Relaxed structures: Fm-3m NaBr(100) on Immm Li2PdO2(001)

5 cells of NaBr(100) on 8 of Li2PdO2(001), with [001] along [100]; the film is strained by +1.5% and +1.4% in the plane and −0.3% along its normal. The learned potential PET-MAD placed the film on the substrate, for up to three pairs of terminations. DFT then relaxed up to 6 Å on each side of the interface, with the rest of the substrate held and the rest of the film rigid, and the same atoms of each slab alone.

The interface (35 Br, 80 Li, 35 Na, 80 O and 40 Pd atoms), relaxed in r2SCAN+rVV10:
270
Lattice="-5.9769 0 0 -2.9884 -14.9283 0 0 0 56" pbc="T T F"
Li -7.477 -13.068 7.219
Li -4.489 -13.068 7.219
Li -7.477 -9.336 7.219
Li -4.489 -9.336 7.219
Li -4.489 -5.604 7.219
Li -1.5 -5.604 7.219
Li -4.489 -1.872 7.219
Li -1.5 -1.872 7.219
O -7.473 -11.204 7.35
O -4.485 -11.204 7.35
O -4.485 -7.471 7.35
O -1.496 -7.471 7.35
O -4.485 -3.739 7.35
O -1.496 -3.739 7.35
O -4.485 -0.007 7.35
O -1.496 -0.007 7.35
Pd -5.977 -11.201 8.703
Pd -2.989 -11.201 8.703
Pd -5.977 -7.469 8.703
Pd -2.989 -7.469 8.703
Pd -5.977 -3.736 8.703
Pd -2.989 -3.736 8.703
Pd -2.989 -0.004 8.703
Pd -0.001 -0.004 8.703
O -7.472 -11.2 10.104
O -4.484 -11.2 10.104
O -4.484 -7.467 10.104
O -1.495 -7.467 10.104
O -4.484 -3.735 10.104
O -1.495 -3.735 10.104
O -4.484 -0.003 10.104
O -1.495 -0.003 10.104
Li -7.472 -13.066 10.572
Li -4.484 -13.066 10.572
Li -7.472 -9.334 10.572
Li -4.484 -9.334 10.572
Li -4.484 -5.602 10.572
Li -1.495 -5.602 10.572
Li -4.484 -1.87 10.572
Li -1.495 -1.87 10.572
Li -5.975 -11.199 11.455
Li -2.986 -11.199 11.455
Li -5.975 -7.467 11.455
Li -2.986 -7.467 11.455
Li -5.975 -3.735 11.455
Li -2.986 -3.735 11.455
Li -5.975 -0.003 11.455
Li -2.986 -0.003 11.455
O -5.977 -13.066 11.909
O -2.988 -13.066 11.909
O -5.977 -9.333 11.909
O -2.988 -9.333 11.909
O -5.977 -5.601 11.909
O -2.988 -5.601 11.909
O -5.977 -1.869 11.909
O -2.988 -1.869 11.909
Pd -7.471 -13.062 13.291
Pd -4.483 -13.062 13.291
Pd -7.471 -9.33 13.291
Pd -4.483 -9.33 13.291
Pd -4.483 -5.598 13.291
Pd -1.494 -5.598 13.291
Pd -4.483 -1.866 13.291
Pd -1.494 -1.866 13.291
O -5.977 -13.062 14.678
O -2.988 -13.062 14.678
O -5.977 -9.33 14.678
O -2.988 -9.33 14.678
O -5.977 -5.598 14.678
O -2.988 -5.598 14.678
O -5.977 -1.866 14.678
O -2.988 -1.866 14.678
Li -5.977 -11.196 15.124
Li -2.988 -11.196 15.124
Li -5.977 -7.464 15.124
Li -2.988 -7.464 15.124
Li -5.977 -3.732 15.124
Li -2.988 -3.732 15.124
Li -2.988 0 15.124
Li 0 0 15.124
Li -7.471 -13.062 16.037
Li -4.483 -13.062 16.037
Li -7.471 -9.33 16.037
Li -4.483 -9.33 16.037
Li -4.483 -5.598 16.037
Li -1.494 -5.598 16.037
Li -4.483 -1.866 16.037
Li -1.494 -1.866 16.037
O -7.471 -11.196 16.483
O -4.483 -11.196 16.483
O -4.483 -7.464 16.483
O -1.494 -7.464 16.483
O -4.483 -3.732 16.483
O -1.494 -3.732 16.483
O -4.483 0 16.483
O -1.494 0 16.483
Pd -5.977 -11.196 17.87
Pd -2.988 -11.196 17.87
Pd -5.977 -7.464 17.87
Pd -2.988 -7.464 17.87
Pd -5.977 -3.732 17.87
Pd -2.988 -3.732 17.87
Pd -2.988 0 17.87
Pd 0 0 17.87
O -7.471 -11.196 19.257
O -4.483 -11.196 19.257
O -4.483 -7.464 19.257
O -1.494 -7.464 19.257
O -4.483 -3.732 19.257
O -1.494 -3.732 19.257
O -4.483 0 19.257
O -1.494 0 19.257
Li -7.471 -13.062 19.703
Li -4.483 -13.062 19.703
Li -7.471 -9.33 19.703
Li -4.483 -9.33 19.703
Li -4.483 -5.598 19.703
Li -1.494 -5.598 19.703
Li -4.483 -1.866 19.703
Li -1.494 -1.866 19.703
Li -5.977 -11.196 20.617
Li -2.988 -11.196 20.617
Li -5.977 -7.464 20.617
Li -2.988 -7.464 20.617
Li -5.977 -3.732 20.617
Li -2.988 -3.732 20.617
Li -2.988 0 20.617
Li 0 0 20.617
O -5.977 -13.062 21.063
O -2.988 -13.062 21.063
O -5.977 -9.33 21.063
O -2.988 -9.33 21.063
O -5.977 -5.598 21.063
O -2.988 -5.598 21.063
O -5.977 -1.866 21.063
O -2.988 -1.866 21.063
Pd -7.471 -13.062 22.45
Pd -4.483 -13.062 22.45
Pd -7.471 -9.33 22.45
Pd -4.483 -9.33 22.45
Pd -4.483 -5.598 22.45
Pd -1.494 -5.598 22.45
Pd -4.483 -1.866 22.45
Pd -1.494 -1.866 22.45
O -5.977 -13.065 23.832
O -2.989 -13.062 23.83
O -5.977 -9.33 23.83
O -2.989 -9.327 23.832
O -5.977 -5.589 23.835
O -2.988 -5.598 23.833
O -5.977 -1.873 23.835
O -2.989 -1.865 23.833
Li -5.977 -11.197 24.293
Li -2.989 -11.194 24.293
Li -5.977 -7.461 24.296
Li -2.989 -7.463 24.294
Li -5.977 -3.731 24.305
Li -2.988 -3.731 24.308
Li -2.989 0 24.294
Li 0 -0.001 24.296
Li -7.472 -13.061 25.177
Li -4.483 -13.061 25.177
Li -7.471 -9.329 25.177
Li -4.484 -9.329 25.177
Li -4.482 -5.597 25.182
Li -1.495 -5.598 25.183
Li -4.482 -1.865 25.183
Li -1.495 -1.865 25.183
O -7.472 -11.195 25.629
O -4.484 -11.195 25.628
O -7.456 -7.463 25.635
O -4.499 -7.462 25.635
O -4.5 0 25.636
O -1.479 0 25.636
O -4.458 -3.731 25.657
O -1.519 -3.731 25.657
Pd -5.978 -14.922 27.02
Pd -5.978 -11.198 27.029
Pd -2.99 -11.19 27.028
Pd -2.99 -7.466 27.02
Pd -5.977 -3.73 27.034
Pd -5.977 -7.461 27.05
Pd -2.989 -3.73 27.083
Pd -0.001 0.001 27.052
O -7.439 -14.921 28.396
O -4.517 -14.919 28.395
O -7.473 -11.192 28.386
O -4.483 -11.194 28.387
O -4.451 -7.464 28.396
O -1.527 -7.466 28.393
O -4.534 -3.728 28.424
O -1.443 -3.729 28.426
Li -7.348 -13.055 28.573
Li -4.619 -13.055 28.573
Li -7.606 -9.331 28.571
Li -4.357 -9.331 28.575
Li -4.542 -5.603 28.584
Li -1.431 -5.606 28.597
Li -4.543 -1.854 28.589
Li -1.438 -1.853 28.595
Na -5.993 -3.718 30.92
Br -5.99 -12.706 31.076
Br -3.003 -9.652 31.074
Na -3.01 -6.766 31.146
Br -5.995 -6.613 31.147
Br -5.993 -0.82 31.149
Na -3.006 -0.662 31.136
Br -3.004 -3.714 31.24
Na -3.002 -12.617 31.262
Na -5.993 -9.734 31.268
Na -5.996 -12.701 34.107
Br -3.007 -12.655 34.077
Br -5.997 -9.703 34.08
Na -3.008 -9.661 34.109
Br -3.01 -6.738 34.077
Na -5.998 -6.633 34.08
Br -5.997 -3.717 34.087
Na -3.009 -3.714 34.09
Na -5.997 -0.798 34.078
Br -3.008 -0.694 34.076
Br -5.997 -12.673 37.021
Na -3.009 -12.673 37.021
Na -5.997 -9.687 37.021
Br -3.009 -9.687 37.021
Br -5.997 -6.702 37.021
Na -3.009 -6.702 37.021
Na -5.997 -3.716 37.021
Br -3.009 -3.716 37.021
Br -5.997 -0.73 37.021
Na -3.009 -0.73 37.021
Na -5.997 -12.673 39.957
Br -3.009 -12.673 39.957
Br -5.997 -9.687 39.957
Na -3.009 -9.687 39.957
Na -5.997 -6.702 39.957
Br -3.009 -6.702 39.957
Br -5.997 -3.716 39.957
Na -3.009 -3.716 39.957
Na -5.997 -0.73 39.957
Br -3.009 -0.73 39.957
Br -5.997 -12.673 42.892
Na -3.009 -12.673 42.892
Na -5.997 -9.687 42.892
Br -3.009 -9.687 42.892
Br -5.997 -6.702 42.892
Na -3.009 -6.702 42.892
Na -5.997 -3.716 42.892
Br -3.009 -3.716 42.892
Br -5.997 -0.73 42.892
Na -3.009 -0.73 42.892
Na -5.985 -12.667 45.848
Br -3.007 -12.674 45.813
Br -5.995 -9.688 45.813
Na -2.996 -9.682 45.848
Na -5.985 -6.696 45.848
Br -3.007 -6.703 45.813
Br -5.996 -3.717 45.813
Na -2.996 -3.71 45.848
Na -5.985 -0.725 45.848
Br -3.007 -0.732 45.813
Na -3.004 -12.673 48.698
Na -5.992 -9.687 48.698
Na -3.004 -6.701 48.698
Na -5.992 -3.716 48.698
Na -3.004 -0.73 48.698
Br -5.993 -12.675 48.822
Br -3.005 -9.69 48.822
Br -5.993 -6.704 48.822
Br -3.005 -3.719 48.822
Br -5.993 -0.733 48.822

The strained slab of Fm-3m NaBr(100) alone (35 Br and 35 Na atoms), relaxed in r2SCAN+rVV10:
70
Lattice="-5.9769 0 0 -2.9884 -14.9283 0 0 0 32" pbc="T T F"
Br -5.994 -12.677 7.134
Br -3.011 -9.687 7.138
Br -5.993 -6.7 7.141
Br -3.002 -3.719 7.144
Br -5.991 -0.733 7.144
Na -3.003 -12.676 7.266
Na -5.988 -9.691 7.258
Na -3.005 -6.697 7.265
Na -5.989 -3.708 7.275
Na -3.002 -0.732 7.262
Na -6 -12.674 10.104
Br -3.013 -12.68 10.143
Br -5.998 -9.693 10.142
Na -3.007 -9.69 10.105
Na -5.999 -6.706 10.102
Br -3.01 -6.707 10.144
Br -6.001 -3.722 10.143
Na -3.016 -3.72 10.103
Na -6.008 -0.731 10.105
Br -3.01 -0.73 10.142
Br -6.008 -12.675 13.065
Na -3.019 -12.675 13.065
Na -6.008 -9.689 13.065
Br -3.019 -9.689 13.065
Br -6.008 -6.704 13.065
Na -3.019 -6.704 13.065
Na -6.008 -3.718 13.065
Br -3.019 -3.718 13.065
Br -6.008 -0.732 13.065
Na -3.019 -0.732 13.065
Na -6.008 -12.675 16.001
Br -3.019 -12.675 16.001
Br -6.008 -9.689 16.001
Na -3.019 -9.689 16.001
Na -6.008 -6.704 16.001
Br -3.019 -6.704 16.001
Br -6.008 -3.718 16.001
Na -3.019 -3.718 16.001
Na -6.008 -0.732 16.001
Br -3.019 -0.732 16.001
Br -6.008 -12.675 18.936
Na -3.019 -12.675 18.936
Na -6.008 -9.689 18.936
Br -3.019 -9.689 18.936
Br -6.008 -6.704 18.936
Na -3.019 -6.704 18.936
Na -6.008 -3.718 18.936
Br -3.019 -3.718 18.936
Br -6.008 -0.732 18.936
Na -3.019 -0.732 18.936
Na -5.995 -12.669 21.892
Br -3.018 -12.676 21.857
Br -6.006 -9.691 21.857
Na -3.007 -9.684 21.892
Na -5.995 -6.698 21.892
Br -3.018 -6.705 21.857
Br -6.006 -3.719 21.857
Na -3.007 -3.712 21.892
Na -5.995 -0.727 21.892
Br -3.018 -0.734 21.857
Na -3.014 -12.675 24.742
Na -6.003 -9.689 24.742
Na -3.014 -6.703 24.742
Na -6.003 -3.718 24.742
Na -3.014 -0.732 24.742
Br -6.004 -12.678 24.866
Br -3.015 -9.692 24.866
Br -6.004 -6.706 24.866
Br -3.015 -3.721 24.866
Br -6.004 -0.735 24.866
